Relaxed point defects in Y2O2PCu (P63/mmc)

Each is one defect in a periodic cell, named by the atoms that it adds and removes. Nearby atoms may have rearranged, and its site needn't be the most stable one. Unless it was free, the lattice is the bulk crystal's, which may come from another functional.

Y in place of one P atom (Cu14O28P13Y29, charge +3, atomic moments summing to 0.8 μB), loosely relaxed in r2SCAN:
84
Lattice="7.7171 6.6832 0 -1.9293 10.0247 0 0 0 14.2619" pbc="T T T"
O 3.851 4.449 0.844
O 0.019 4.455 0.827
O 1.945 7.794 0.824
O 0.006 11.136 0.837
O 3.845 11.166 0.808
O 5.732 7.827 0.878
O 5.796 14.428 0.89
Y 5.759 5.551 1.337
Y 3.792 8.979 1.299
Y 5.797 12.169 1.318
Y 0.035 2.238 1.373
Y 1.936 5.567 1.367
Y 0.038 8.924 1.361
Y 1.911 12.247 1.381
Cu 5.838 14.337 3.135
Cu 5.649 7.919 3.152
Cu 3.814 4.38 3.497
Cu 0.038 4.539 3.509
Cu 2.069 7.814 3.518
Cu -0.085 11.055 3.533
P 1.888 3.293 3.566
P 0.078 6.763 3.612
P 1.946 10.062 3.553
P 5.861 10.07 3.593
Cu 3.902 11.183 3.567
P 3.884 13.449 3.647
P 3.95 6.592 3.667
Y 7.392 6.496 4.493
Y 4.029 8.899 5.682
Y 1.881 12.14 5.718
Y 5.769 12.381 5.668
Y 0.078 2.511 5.803
Y 1.896 5.598 5.755
Y 0.293 8.829 5.802
Y 5.393 5.334 5.979
O 6.076 7.618 6.164
O -0.105 11.055 6.243
O 3.892 11.137 6.242
O 5.749 14.828 6.168
O -0.04 4.618 6.328
O 2.125 7.789 6.326
O 3.598 4.271 6.404
O 4.041 8.888 7.912
O 5.736 12.422 7.906
O 0.029 2.349 7.991
O 1.9 5.607 8.029
O 0.105 8.846 7.99
O 1.91 12.129 7.978
O 5.638 5.495 8.094
Y 3.888 11.14 8.536
Y -0.044 4.567 8.625
Y 2.037 7.794 8.628
Y 5.87 7.798 8.582
Y -0.014 11.107 8.578
Y 5.794 14.558 8.573
Y 3.73 4.364 8.704
P 7.713 6.691 10.632
Cu -0.01 2.234 10.676
P 1.913 3.34 10.712
Cu 1.918 5.578 10.733
Cu 5.781 5.568 10.66
P -0.018 6.7 10.705
P 3.858 6.696 10.722
Cu 0.001 8.918 10.68
Cu 3.876 8.922 10.697
P 1.935 10.019 10.682
P 5.786 10.048 10.66
Cu 1.917 12.233 10.701
Cu 5.772 12.273 10.701
P 3.84 13.367 10.711
Y 0.007 4.447 12.785
Y 3.861 4.457 12.794
Y 1.919 7.796 12.776
Y 5.774 7.805 12.798
Y -0.005 11.141 12.795
Y 3.838 11.165 12.761
Y 5.791 14.472 12.799
O -0.016 2.205 13.389
O 1.932 5.565 13.392
O 5.815 5.581 13.389
O -0.018 8.911 13.39
O 3.851 8.934 13.363
O 5.794 12.236 13.372
O 1.908 12.252 13.396

Y in place of one P atom (Cu14O28P13Y29, charge +1, atomic moments summing to 0.6 μB), relaxed in r2SCAN:
84
Lattice="7.7171 6.6832 0 -1.9293 10.0247 0 0 0 14.2619" pbc="T T T"
O 0.011 4.46 0.814
O 3.832 4.453 0.822
O 1.927 7.792 0.827
O 5.666 7.838 0.789
O -0.01 11.133 0.839
O 3.834 11.172 0.794
O 5.793 14.417 0.853
Y 5.763 5.543 1.318
Y 3.776 8.984 1.301
Y 5.787 12.166 1.327
Y 0.026 2.223 1.383
Y 1.927 5.563 1.38
Y 0.014 8.936 1.397
Y 1.898 12.246 1.403
Cu 5.692 7.875 3.048
Cu 5.826 14.327 3.153
P 1.896 3.289 3.529
Cu 3.812 4.386 3.501
Cu 0.032 4.531 3.527
Cu 2.064 7.814 3.528
P 5.865 10.04 3.546
P 1.95 10.073 3.532
P 0.067 6.764 3.599
Cu 3.914 11.155 3.563
P 3.872 13.424 3.589
P 3.962 6.598 3.672
Cu -0.123 11.03 3.677
Y 7.262 6.48 4.516
Y 1.874 5.627 5.749
Y 4.071 8.837 5.672
Y 5.714 12.409 5.682
Y 0.167 2.489 5.8
Y 0.286 8.917 5.785
Y 1.997 12.164 5.756
Y 5.371 5.182 5.994
O 6.118 7.679 6.175
O 3.934 11.03 6.245
O 5.805 14.872 6.174
O -0.03 4.608 6.314
O 2.11 7.813 6.315
O 0.015 11.129 6.336
O 3.495 4.274 6.424
O 4.035 8.867 7.933
O 5.806 12.382 7.941
O 0.061 2.35 8.01
O 1.89 5.638 8.047
O 0.102 8.864 8.007
O 1.955 12.129 8.032
O 5.621 5.557 8.098
Y 5.882 7.805 8.54
Y 3.92 11.154 8.517
Y 5.775 14.547 8.52
Y -0.022 4.562 8.604
Y 2.034 7.809 8.603
Y 0.02 11.121 8.59
Y 3.746 4.368 8.697
P 7.712 6.69 10.629
Cu -0.004 2.236 10.674
P 1.919 3.346 10.72
Cu 1.918 5.583 10.725
Cu 5.779 5.574 10.658
P -0.018 6.7 10.724
P 3.853 6.7 10.741
Cu -0.003 8.914 10.662
Cu 3.873 8.927 10.68
P 1.932 10.02 10.692
P 5.789 10.046 10.664
Cu 1.923 12.237 10.704
Cu 5.776 12.272 10.693
P 3.846 13.372 10.703
Y 0.001 4.446 12.795
Y 3.849 4.461 12.802
Y 1.902 7.801 12.79
Y 5.752 7.814 12.791
Y -0.013 11.137 12.809
Y 3.826 11.17 12.768
Y 5.795 14.469 12.802
O 3.807 8.957 13.347
O -0.019 2.2 13.382
O 1.922 5.568 13.394
O 5.815 5.574 13.363
O -0.025 8.918 13.403
O 5.785 12.226 13.366
O 1.896 12.255 13.397

Y in place of one P atom (Cu14O28P13Y29, charge -1, atomic moments summing to 0.8 μB), loosely relaxed in r2SCAN:
84
Lattice="7.7171 6.6832 0 -1.9293 10.0247 0 0 0 14.2619" pbc="T T T"
O 2.209 7.58 0.735
O 3.734 4.371 0.812
O -0.073 4.644 0.784
O 5.946 7.714 0.882
O -0.343 10.99 0.914
O 3.939 11.276 0.882
O 5.702 14.731 0.933
Y 0.452 8.769 1.155
Y -0.111 2.52 1.309
Y 1.925 5.508 1.399
Y 5.505 5.493 1.378
Y 3.844 9.017 1.372
Y 1.812 12.039 1.417
Y 5.761 12.444 1.44
Y -1.683 9.945 2.604
P 1.834 3.261 3.5
P -0.003 6.723 3.518
Cu 5.793 7.775 3.516
P 1.911 10.008 3.53
Cu 3.847 11.155 3.538
Cu 3.756 4.386 3.575
Cu -0.018 4.501 3.614
P 3.832 6.642 3.584
Cu 1.944 7.79 3.617
P 5.77 10.037 3.554
P 3.806 13.386 3.585
Cu 5.76 14.395 3.862
Cu 0.051 11.126 4.041
Y -0.039 2.206 5.664
Y 1.94 5.569 5.708
Y 5.781 5.594 5.654
Y 0.004 8.889 5.749
Y 3.855 8.902 5.706
Y 5.788 12.195 5.735
Y 2.013 12.282 5.77
O 0.014 4.466 6.271
O 3.857 4.458 6.289
O 1.945 7.786 6.294
O 5.767 7.808 6.274
O 3.872 11.114 6.307
O 0.109 11.191 6.314
O 5.803 14.428 6.293
O 0.006 2.192 7.954
O 1.942 5.573 7.964
O 5.816 5.583 7.968
O -0.011 8.939 8.004
O 3.854 8.905 7.978
O 5.786 12.229 7.98
O 1.989 12.271 8.015
Y 5.795 7.807 8.549
Y 0.011 4.443 8.556
Y 3.874 4.481 8.565
Y 1.921 7.799 8.569
Y 3.882 11.13 8.591
Y 0.016 11.173 8.563
Y 5.792 14.471 8.561
P 1.928 3.349 10.617
P -0.013 6.684 10.599
Cu 0.012 2.237 10.744
Cu 1.929 5.583 10.668
Cu 5.789 5.583 10.686
P 3.865 6.705 10.654
Cu 0.004 8.904 10.73
Cu 3.886 8.932 10.675
P 1.934 10.03 10.721
P 5.799 10.047 10.651
Cu 1.923 12.25 10.681
Cu 5.763 12.271 10.708
P 3.84 13.38 10.687
P 0.008 0.01 10.753
Y 2.071 7.837 12.748
Y 3.774 4.431 12.782
Y -0.05 4.571 12.764
Y 5.864 7.787 12.845
Y 0.04 11.053 12.883
Y 3.751 11.135 12.903
Y 5.706 14.528 12.857
O 1.895 5.533 13.323
O 0.024 8.669 13.302
O -0.002 2.373 13.359
O 5.65 5.547 13.389
O 4.084 8.93 13.396
O 1.816 12.307 13.413
O 5.737 12.386 13.419

Y in place of one P atom (Cu14O28P13Y29, charge -3, atomic moments summing to 0.6 μB), loosely relaxed in r2SCAN:
84
Lattice="7.7171 6.6832 0 -1.9293 10.0247 0 0 0 14.2619" pbc="T T T"
O 3.631 4.379 0.746
O -0.067 4.56 0.813
O 2.204 7.618 0.766
O 5.526 14.647 0.845
O 5.948 7.705 0.876
O -0.191 11.122 0.888
O 3.998 11.29 0.853
Y 5.376 5.527 1.268
Y 0.565 8.999 1.283
Y -0.03 2.411 1.424
Y 1.867 5.547 1.411
Y 3.875 9.049 1.409
Y 1.928 12.128 1.38
Y 5.783 12.468 1.438
Y 5.838 16.196 2.631
P -0.018 6.823 3.462
Cu 5.812 7.764 3.532
P 3.861 13.522 3.487
P 1.888 3.303 3.552
Cu 3.784 4.431 3.598
Cu 0.011 4.55 3.594
P 3.827 6.679 3.557
P 2.052 10.093 3.555
P 5.816 10.05 3.579
Cu 0.044 11.073 3.566
Cu 3.945 11.272 3.553
Cu 1.95 7.841 3.656
Cu 5.785 14.323 4.272
Y 0.01 2.062 5.6
Y 1.95 5.562 5.695
Y 5.802 5.664 5.708
Y 3.836 8.927 5.708
Y -0.019 8.985 5.742
Y 1.957 12.27 5.711
Y 5.821 12.057 5.826
O 0.058 4.447 6.269
O 3.836 4.431 6.276
O 1.953 7.771 6.265
O 5.686 7.86 6.289
O 3.835 11.128 6.31
O 0.104 11.194 6.283
O 5.836 14.216 6.367
O -0.005 2.265 7.949
O 5.728 5.534 7.991
O 1.942 5.564 7.962
O 0.082 8.891 8.015
O 3.836 8.924 7.998
O 5.783 12.093 8.049
O 1.943 12.247 7.996
Y 3.851 4.446 8.545
Y 1.941 7.78 8.548
Y 5.838 7.781 8.524
Y -0.063 11.128 8.524
Y 5.795 14.524 8.54
Y 0.027 4.429 8.556
Y 3.832 11.122 8.596
P 1.913 3.346 10.64
P -0.027 6.695 10.621
P 3.844 6.703 10.649
P 0.002 0.004 10.716
Cu 0.005 2.227 10.741
Cu 1.904 5.588 10.677
Cu 5.773 5.581 10.698
Cu 0.002 8.91 10.718
Cu 3.872 8.92 10.667
P 1.928 10.028 10.744
P 5.79 10.032 10.716
Cu 1.908 12.246 10.666
Cu 5.762 12.261 10.665
P 3.836 13.374 10.669
Y 3.728 4.452 12.73
Y -0.062 4.531 12.798
Y 5.865 7.821 12.841
Y 2.024 7.877 12.806
Y 0.063 11.08 12.885
Y 3.78 11.127 12.88
Y 5.713 14.524 12.86
O 1.844 5.576 13.326
O 5.599 5.577 13.309
O 0.023 2.323 13.391
O -0.017 8.741 13.402
O 4.076 8.92 13.42
O 1.89 12.337 13.371
O 5.789 12.375 13.408

Y in place of one P atom (Cu14O28P13Y29, charge -5, atomic moments summing to 0.7 μB), relaxed in r2SCAN:
84
Lattice="7.7171 6.6832 0 -1.9293 10.0247 0 0 0 14.2619" pbc="T T T"
O 3.617 4.365 0.738
O -0.065 4.568 0.811
O 2.248 7.599 0.76
O 5.502 14.607 0.828
O 6.041 7.629 0.893
O -0.206 11.084 0.891
O 3.977 11.305 0.853
Y 5.367 5.502 1.278
Y 0.59 8.988 1.281
Y 1.865 5.548 1.441
Y 3.872 9.058 1.443
Y 1.906 12.133 1.394
Y -0.015 2.434 1.465
Y 5.786 12.453 1.456
Y 5.84 16.199 2.584
P -0.025 6.828 3.448
P 1.911 3.327 3.547
Cu 5.816 7.776 3.532
P 2.036 10.094 3.549
Cu 3.932 11.274 3.539
P 3.85 13.516 3.496
Cu 3.796 4.47 3.608
Cu 0.014 4.553 3.608
P 3.833 6.707 3.555
P 5.811 10.063 3.569
Cu 0.038 11.095 3.567
Cu 1.938 7.843 3.66
Cu 5.779 14.322 4.251
Y 0.01 2.018 5.584
Y 1.955 5.572 5.684
Y 5.843 5.688 5.715
Y 3.829 8.933 5.701
Y -0.059 9.005 5.747
Y 1.959 12.285 5.704
Y 5.812 12.055 5.818
O 0.063 4.493 6.246
O 3.818 4.434 6.269
O 1.965 7.764 6.254
O 5.662 7.885 6.288
O 3.826 11.127 6.295
O 0.129 11.22 6.276
O 5.829 14.197 6.368
O -0.006 2.34 7.941
O 5.668 5.501 8.002
O 1.942 5.567 7.961
O 0.143 8.865 8.019
O 3.826 8.935 7.999
O 5.771 12.041 8.035
O 1.961 12.253 7.993
Y 3.831 4.43 8.537
Y 0.021 4.456 8.539
Y 1.965 7.776 8.538
Y 5.904 7.755 8.498
Y -0.131 11.101 8.494
Y 5.794 14.631 8.516
Y 3.826 11.116 8.583
P 1.908 3.346 10.645
P -0.032 6.698 10.622
Cu 5.757 12.27 10.635
P 0.002 0.007 10.724
Cu 0.002 2.231 10.747
Cu 1.901 5.592 10.688
Cu 5.77 5.578 10.706
P 3.846 6.704 10.665
Cu 0.008 8.911 10.723
Cu 3.885 8.917 10.66
P 5.791 10.037 10.737
Cu 1.898 12.235 10.654
P 3.827 13.37 10.686
P 1.935 10.022 10.764
Y 3.717 4.443 12.733
Y -0.066 4.533 12.805
Y 2.044 7.879 12.82
Y 5.892 7.813 12.874
Y 0.059 11.061 12.898
Y 3.776 11.119 12.89
Y 5.704 14.506 12.861
O 1.843 5.575 13.321
O 5.587 5.563 13.309
O 0.033 2.332 13.401
O -0.028 8.722 13.398
O 1.876 12.33 13.378
O 5.78 12.355 13.409
O 4.107 8.915 13.454

Cu in place of one O atom (Cu15O27P14Y28, charge +1), loosely relaxed in r2SCAN:
84
Lattice="7.7171 6.6832 0 -1.9293 10.0247 0 0 0 14.2619" pbc="T T T"
O 0.008 4.456 0.836
O 3.866 4.454 0.829
O 1.929 7.797 0.819
O 5.785 7.802 0.834
O -0.004 11.132 0.833
O 3.857 11.145 0.827
O 5.784 14.474 0.826
Y 0.001 2.222 1.42
Y 1.945 5.569 1.424
Y 5.791 5.564 1.431
Y -0.001 8.894 1.421
Y 3.852 8.914 1.424
Y 1.931 12.249 1.431
Y 5.787 12.247 1.431
P 1.931 3.328 3.544
Cu 0.006 4.445 3.548
Cu 3.86 4.448 3.54
P 0.006 6.672 3.535
P 3.871 6.676 3.533
P -1.922 10.023 3.543
P 1.936 10.019 3.533
P 5.802 10.014 3.542
Cu 0.001 11.133 3.549
Cu 3.868 11.132 3.54
P 3.866 13.359 3.537
Cu 5.792 14.481 3.538
Cu 1.935 7.791 3.551
Cu 5.799 7.795 3.553
Y 1.94 5.566 5.645
Y 0.003 8.894 5.646
Y 3.855 8.91 5.648
Y 0.006 2.223 5.748
Y 5.773 5.549 5.653
Y 1.957 12.239 5.651
Y 5.789 12.272 5.651
O 3.828 4.421 6.233
O 1.933 7.794 6.214
O 3.909 11.124 6.231
O 5.778 14.527 6.236
O -0.004 4.456 6.285
O 5.79 7.789 6.286
O 0.013 11.137 6.283
O 5.708 5.488 7.929
O 1.975 5.624 7.921
O 0.034 8.833 7.923
O 3.782 8.923 7.923
O 2.043 12.223 7.926
O 5.759 12.36 7.926
Y 3.812 4.395 8.511
Y -0.003 4.73 8.522
Y 5.546 7.657 8.522
Y 1.93 7.792 8.516
Y 0.256 10.992 8.517
Y 3.938 11.132 8.514
Y 5.755 14.549 8.515
Cu 0.016 2.213 9.048
P -0.009 0.064 10.576
P 1.874 3.314 10.581
P 5.828 10.005 10.578
Cu 1.913 5.544 10.718
Cu 5.802 5.581 10.696
P -0.016 6.712 10.694
P 3.832 6.667 10.693
Cu -0.022 8.931 10.716
Cu 3.878 8.916 10.701
P 1.944 10.029 10.703
Cu 5.778 12.235 10.703
Cu 1.915 12.272 10.693
P 3.854 13.376 10.734
Cu -0.005 2.231 11.287
Y 3.873 4.454 12.829
Y 1.928 7.801 12.82
Y 3.846 11.156 12.829
Y 5.774 14.469 12.827
Y 0 4.53 12.863
Y 5.721 7.765 12.86
Y 0.057 11.106 12.855
O -0.007 2.23 13.359
O 1.939 5.566 13.392
O 5.787 5.57 13.402
O -0.009 8.904 13.39
O 3.855 8.92 13.392
O 5.785 12.248 13.403
O 1.925 12.254 13.408

Cu in place of one O atom (Cu15O27P14Y28, charge -1, atomic moments summing to 1.2 μB), relaxed in r2SCAN:
84
Lattice="7.7171 6.6832 0 -1.9293 10.0247 0 0 0 14.2619" pbc="T T T"
O 1.928 7.796 0.847
O 0.004 4.443 0.852
O 3.853 4.444 0.858
O 5.797 7.804 0.853
O -0.008 11.144 0.853
O 3.873 11.138 0.856
O 5.783 14.493 0.859
Y 0.003 2.222 1.439
Y 1.927 5.564 1.437
Y 5.781 5.572 1.442
Y 0.006 8.91 1.438
Y 3.862 8.903 1.439
Y 1.932 12.236 1.441
Y 5.801 12.253 1.442
P 0.004 6.681 3.52
P 3.865 6.671 3.522
P 1.942 10.018 3.52
P 3.866 13.359 3.544
P 1.93 3.329 3.579
Cu 3.859 4.444 3.555
Cu 0.006 4.454 3.594
Cu 1.936 7.792 3.568
Cu 5.792 7.793 3.59
P -1.924 10.026 3.571
P 5.803 10.015 3.575
Cu 0.006 11.131 3.592
Cu 3.872 11.133 3.559
Cu 5.789 14.485 3.55
Y 0.003 2.223 5.73
Y 1.95 5.567 5.686
Y 5.774 5.552 5.693
Y -0.002 8.887 5.684
Y 3.853 8.92 5.686
Y 1.954 12.245 5.692
Y 5.781 12.278 5.69
O 3.849 4.43 6.25
O 1.936 7.795 6.23
O 3.897 11.132 6.25
O -0.006 4.601 6.259
O 5.677 7.733 6.262
O 0.128 11.058 6.256
O 5.772 14.512 6.252
O 5.698 5.47 7.964
O 1.998 5.648 7.956
O 0.037 8.807 7.956
O 3.76 8.932 7.958
O 2.064 12.229 7.959
O 5.733 12.386 7.963
Cu 0.011 2.243 8.39
Y 3.797 4.381 8.547
Y -0.005 4.783 8.532
Y 5.525 7.645 8.544
Y 0.272 10.979 8.534
Y 3.952 11.123 8.545
Y 5.75 14.573 8.547
Y 1.929 7.796 8.559
Cu -0.009 2.233 10.748
P 1.926 3.339 10.726
Cu 1.92 5.56 10.747
Cu 5.774 5.569 10.734
P -0.007 6.709 10.74
P 3.835 6.68 10.737
P 7.7 6.69 10.721
Cu -0.013 8.925 10.743
Cu 3.864 8.914 10.742
P 1.937 10.021 10.744
Cu 1.933 12.25 10.731
Cu 5.782 12.27 10.734
P 5.78 10.045 10.75
P 3.85 13.375 10.759
Y -0.007 4.459 12.845
Y 5.783 7.803 12.847
Y -0.003 11.147 12.845
Y 3.854 4.447 12.856
Y 1.924 7.801 12.853
Y 3.868 11.146 12.855
Y 5.774 14.494 12.858
O -0.002 2.224 13.42
O 1.925 5.569 13.432
O 5.773 5.575 13.443
O -0.002 8.914 13.433
O 3.855 8.904 13.436
O 1.929 12.24 13.442
O 5.798 12.265 13.445

Cu in place of one O atom (Cu15O27P14Y28, charge -3), relaxed in r2SCAN:
84
Lattice="7.7171 6.6832 0 -1.9293 10.0247 0 0 0 14.2619" pbc="T T T"
O 0.002 4.431 0.833
O 3.844 4.432 0.841
O 1.925 7.792 0.818
O 5.806 7.808 0.835
O 3.888 11.133 0.836
O -0.017 11.15 0.836
O 5.778 14.509 0.844
Y 0.004 2.22 1.428
Y 1.923 5.566 1.425
Y 5.77 5.573 1.43
Y 0.014 8.909 1.426
Y 3.856 8.894 1.427
Y 1.936 12.222 1.429
Y 5.807 12.257 1.431
P 1.944 10.008 3.444
Cu 3.86 4.442 3.542
P 0.004 6.681 3.453
P 3.861 6.666 3.454
Cu 3.866 11.13 3.55
P 3.864 13.355 3.5
Cu 5.787 14.479 3.536
P 1.929 3.325 3.586
Cu 0.006 4.458 3.598
Cu 1.936 7.784 3.582
Cu 5.784 7.789 3.589
P -1.924 10.022 3.578
P 5.801 10.013 3.576
Cu 0.013 11.122 3.602
Y -0.004 2.217 5.659
Y 1.981 5.542 5.705
Y 5.81 5.563 5.708
Y -0.019 8.84 5.693
Y 3.834 8.948 5.697
Y 1.937 12.283 5.709
Y 5.756 12.257 5.703
O 3.914 4.462 6.238
O -0.007 4.803 6.24
O 5.509 7.663 6.235
O 1.943 7.778 6.207
O 0.342 10.906 6.23
O 3.855 11.153 6.236
O 5.76 14.449 6.239
O 5.695 5.451 7.987
O 2.032 5.665 7.972
O 0.042 8.744 7.963
O 3.732 8.948 7.966
O 2.095 12.246 7.982
O 5.704 12.395 7.99
Cu 0.043 2.238 8.17
Y 3.788 4.371 8.542
Y -0.004 4.775 8.479
Y 5.552 7.657 8.493
Y 0.273 10.961 8.465
Y 3.961 11.112 8.538
Y 5.746 14.588 8.54
Y 1.935 7.786 8.559
Cu -0.017 2.244 10.603
Cu 1.922 5.561 10.734
Cu 5.772 5.571 10.716
P 3.841 6.686 10.743
P 7.698 6.697 10.739
Cu -0.016 8.927 10.726
Cu 3.863 8.915 10.731
Cu 1.928 12.244 10.708
Cu 5.782 12.276 10.719
P 1.923 3.341 10.762
P -0.006 6.704 10.752
P 1.932 10.019 10.752
P 5.774 10.051 10.805
P 3.846 13.375 10.78
Y -0.011 4.446 12.816
Y 3.846 4.441 12.838
Y 1.92 7.8 12.832
Y 5.793 7.813 12.82
Y 3.875 11.143 12.837
Y -0.015 11.157 12.817
Y 5.771 14.505 12.843
O -0.001 2.219 13.426
O 1.921 5.57 13.431
O 5.762 5.577 13.442
O -0.004 8.918 13.428
O 3.851 8.895 13.435
O 1.93 12.229 13.442
O 5.805 12.28 13.448

Cu in place of one O atom (Cu15O27P14Y28, charge -2, atomic moments summing to 0.6 μB), relaxed in r2SCAN:
84
Lattice="7.7171 6.6832 0 -1.9293 10.0247 0 0 0 14.2619" pbc="T T T"
O 0.002 4.434 0.841
O 3.847 4.439 0.845
O 1.923 7.794 0.824
O 5.797 7.808 0.836
O -0.009 11.149 0.837
O 3.883 11.134 0.841
O 5.779 14.499 0.842
Y 0.003 2.216 1.427
Y 1.924 5.567 1.425
Y 5.776 5.573 1.428
Y 0.008 8.911 1.422
Y 3.856 8.897 1.425
Y 1.936 12.227 1.429
Y 5.804 12.256 1.429
Cu 3.856 4.44 3.539
P 0.003 6.681 3.477
P 3.863 6.666 3.483
P 1.945 10.01 3.474
P 3.863 13.355 3.516
Cu 5.785 14.48 3.536
P 1.928 3.324 3.588
Cu 0.006 4.457 3.582
Cu 1.937 7.784 3.567
Cu 5.79 7.789 3.575
P -1.923 10.022 3.556
P 5.804 10.013 3.577
Cu 0.009 11.123 3.59
Cu 3.869 11.13 3.551
Y 0.003 2.226 5.683
Y 1.961 5.539 5.701
Y 5.78 5.549 5.694
Y 0.003 8.844 5.678
Y 3.854 8.925 5.681
Y 1.935 12.256 5.697
Y 5.763 12.269 5.693
O 3.89 4.447 6.24
O -0.019 4.712 6.24
O 5.621 7.693 6.243
O 1.945 7.783 6.212
O 0.232 10.952 6.233
O 3.874 11.134 6.235
O 5.763 14.496 6.237
O 3.757 8.932 7.95
O 5.705 5.462 7.973
O 2.012 5.67 7.967
O 0.027 8.763 7.953
O 2.087 12.226 7.962
O 5.72 12.39 7.972
Cu 0.054 2.254 8.251
Y 3.785 4.374 8.538
Y 0.001 4.757 8.505
Y 5.53 7.662 8.518
Y 0.296 10.98 8.487
Y 3.966 11.113 8.536
Y 5.747 14.568 8.539
Y 1.931 7.796 8.554
Cu -0.018 2.246 10.642
Cu 1.92 5.561 10.732
Cu 5.773 5.57 10.714
P -0.006 6.707 10.739
P 3.838 6.683 10.735
P 7.697 6.7 10.703
Cu -0.017 8.93 10.724
Cu 3.858 8.915 10.74
P 1.933 10.022 10.74
Cu 1.932 12.249 10.719
Cu 5.784 12.272 10.724
P 1.924 3.34 10.752
P 5.769 10.048 10.79
P 3.849 13.374 10.764
Y -0.008 4.449 12.827
Y 3.849 4.447 12.842
Y 1.918 7.801 12.834
Y 5.786 7.814 12.824
Y 3.873 11.145 12.842
Y -0.009 11.16 12.823
Y 5.771 14.499 12.841
O -0.002 2.217 13.422
O 1.921 5.57 13.428
O 5.769 5.577 13.435
O -0.009 8.92 13.418
O 3.847 8.898 13.431
O 1.931 12.235 13.438
O 5.804 12.274 13.441

Cu in place of one O atom (Cu15O27P14Y28, charge -4, atomic moments summing to 0.7 μB), relaxed in r2SCAN:
84
Lattice="7.7171 6.6832 0 -1.9293 10.0247 0 0 0 14.2619" pbc="T T T"
O 0.003 4.437 0.841
O 3.835 4.424 0.846
O 1.932 7.788 0.821
O 5.806 7.8 0.835
O -0.015 11.147 0.838
O 3.898 11.129 0.84
O 5.777 14.514 0.843
Y 0.005 2.218 1.436
Y 1.919 5.567 1.422
Y 5.765 5.573 1.422
Y 0.02 8.909 1.421
Y 3.86 8.889 1.42
Y 1.937 12.215 1.423
Y 5.812 12.259 1.423
P 0.002 6.689 3.442
P 3.855 6.665 3.441
P 1.946 10.009 3.433
Cu 3.863 4.444 3.538
Cu 3.864 11.135 3.545
P 3.865 13.358 3.497
Cu 5.785 14.481 3.531
P 1.934 3.329 3.584
Cu 0.006 4.468 3.585
Cu 1.935 7.787 3.585
Cu 5.774 7.787 3.581
P -1.926 10.022 3.579
P 5.796 10.017 3.572
Cu 0.018 11.12 3.596
Y -0.01 2.232 5.565
Y 1.99 5.549 5.717
Y 5.82 5.569 5.722
Y -0.028 8.841 5.711
Y 3.823 8.963 5.708
Y 1.931 12.298 5.725
Y 5.752 12.253 5.714
O 0.001 4.866 6.229
O 5.434 7.631 6.23
O 1.935 7.781 6.216
O 0.405 10.875 6.238
O 3.841 11.17 6.243
O 3.926 4.475 6.251
O 5.759 14.436 6.252
O 5.708 5.453 8.01
O 2.032 5.665 7.984
O 0.033 8.745 7.985
O 3.717 8.963 7.973
O 2.088 12.264 7.999
O 5.703 12.387 8.003
Cu 0.025 2.228 8.061
Y -0.003 4.722 8.478
Y 5.574 7.686 8.493
Y 0.233 10.991 8.476
Y 3.951 11.116 8.546
Y 3.796 4.384 8.554
Y 1.93 7.789 8.565
Y 5.749 14.577 8.553
Cu -0.004 2.231 10.466
Cu 1.922 5.556 10.733
Cu 5.775 5.571 10.719
P 3.841 6.684 10.738
Cu -0.013 8.923 10.727
Cu 3.867 8.915 10.737
P 1.934 10.019 10.747
Cu 1.93 12.245 10.72
Cu 5.786 12.262 10.724
P 1.924 3.334 10.803
P -0.005 6.699 10.75
P 7.703 6.696 10.809
P 5.789 10.034 10.812
P 3.852 13.371 10.781
Y -0.006 4.42 12.8
Y 3.84 4.431 12.842
Y 1.924 7.796 12.834
Y 5.826 7.82 12.797
Y 3.883 11.134 12.84
Y -0.043 11.167 12.796
Y 5.774 14.513 12.842
O 1.921 5.574 13.436
O 5.746 5.561 13.446
O 0.017 8.905 13.437
O 3.846 8.897 13.439
O 5.806 12.28 13.448
O -0.002 2.228 13.477
O 1.946 12.222 13.451

Cu in place of one P atom (Cu15O28P13Y28, charge +2), loosely relaxed in r2SCAN:
84
Lattice="7.7171 6.6832 0 -1.9293 10.0247 0 0 0 14.2619" pbc="T T T"
O 3.839 4.431 0.828
O -0.008 4.485 0.83
O 1.959 7.797 0.824
O 3.863 11.135 0.834
O 5.822 7.779 0.866
O -0.028 11.117 0.864
O 5.786 14.521 0.865
Y 0.004 2.284 1.377
Y 5.736 5.538 1.379
Y 1.93 5.571 1.368
Y 0.045 8.881 1.368
Y 3.874 8.912 1.362
Y 1.926 12.235 1.376
Y 5.781 12.269 1.377
P 1.872 3.332 3.561
Cu 3.816 4.391 3.563
Cu 0 4.521 3.562
P 3.873 6.608 3.561
P 0.015 6.739 3.562
Cu 7.702 6.694 3.562
Cu 1.99 7.793 3.56
Cu 5.701 7.843 3.571
P 1.928 10.025 3.563
P 5.832 10.042 3.559
Cu 3.882 11.136 3.563
Cu 0.045 11.161 3.551
P 3.851 13.375 3.563
Cu 5.776 14.436 3.564
Y 0.008 2.287 5.744
Y 5.735 5.54 5.745
Y 1.921 12.233 5.745
Y 5.785 12.264 5.744
Y 1.935 5.572 5.752
Y 0.046 8.88 5.752
Y 3.873 8.913 5.762
O 3.841 4.429 6.295
O -0.003 4.487 6.294
O 1.958 7.797 6.3
O 5.823 7.784 6.254
O -0.03 11.114 6.26
O 3.861 11.137 6.292
O 5.785 14.519 6.258
O -0.002 2.244 7.982
O 1.929 5.568 7.99
O 5.773 5.557 7.983
O 0.015 8.901 7.984
O 3.888 8.908 7.984
O 1.913 12.228 7.98
O 5.778 12.28 7.979
Y 3.846 4.445 8.593
Y -0.01 4.472 8.593
Y 1.943 7.799 8.598
Y 5.801 7.79 8.576
Y -0.016 11.137 8.577
Y 3.858 11.146 8.592
Y 5.785 14.499 8.578
Cu -0.006 2.231 10.693
P 1.921 3.345 10.692
Cu 1.926 5.572 10.691
Cu 5.785 5.571 10.69
P -0.007 6.692 10.69
P 3.856 6.688 10.693
P 7.711 6.689 10.693
Cu -0.003 8.917 10.693
Cu 3.862 8.914 10.69
P 1.926 10.028 10.693
P 5.783 10.036 10.69
Cu 1.921 12.25 10.692
Cu 5.782 12.263 10.692
P 3.848 13.37 10.693
Y 3.85 4.444 12.793
Y -0.006 4.472 12.794
Y 1.94 7.798 12.789
Y 5.801 7.794 12.808
Y -0.011 11.14 12.808
Y 3.861 11.143 12.798
Y 5.784 14.496 12.81
O 0 2.243 13.401
O 1.931 5.568 13.394
O 5.773 5.56 13.401
O 0.013 8.905 13.399
O 3.886 8.903 13.401
O 1.916 12.227 13.404
O 5.78 12.277 13.405
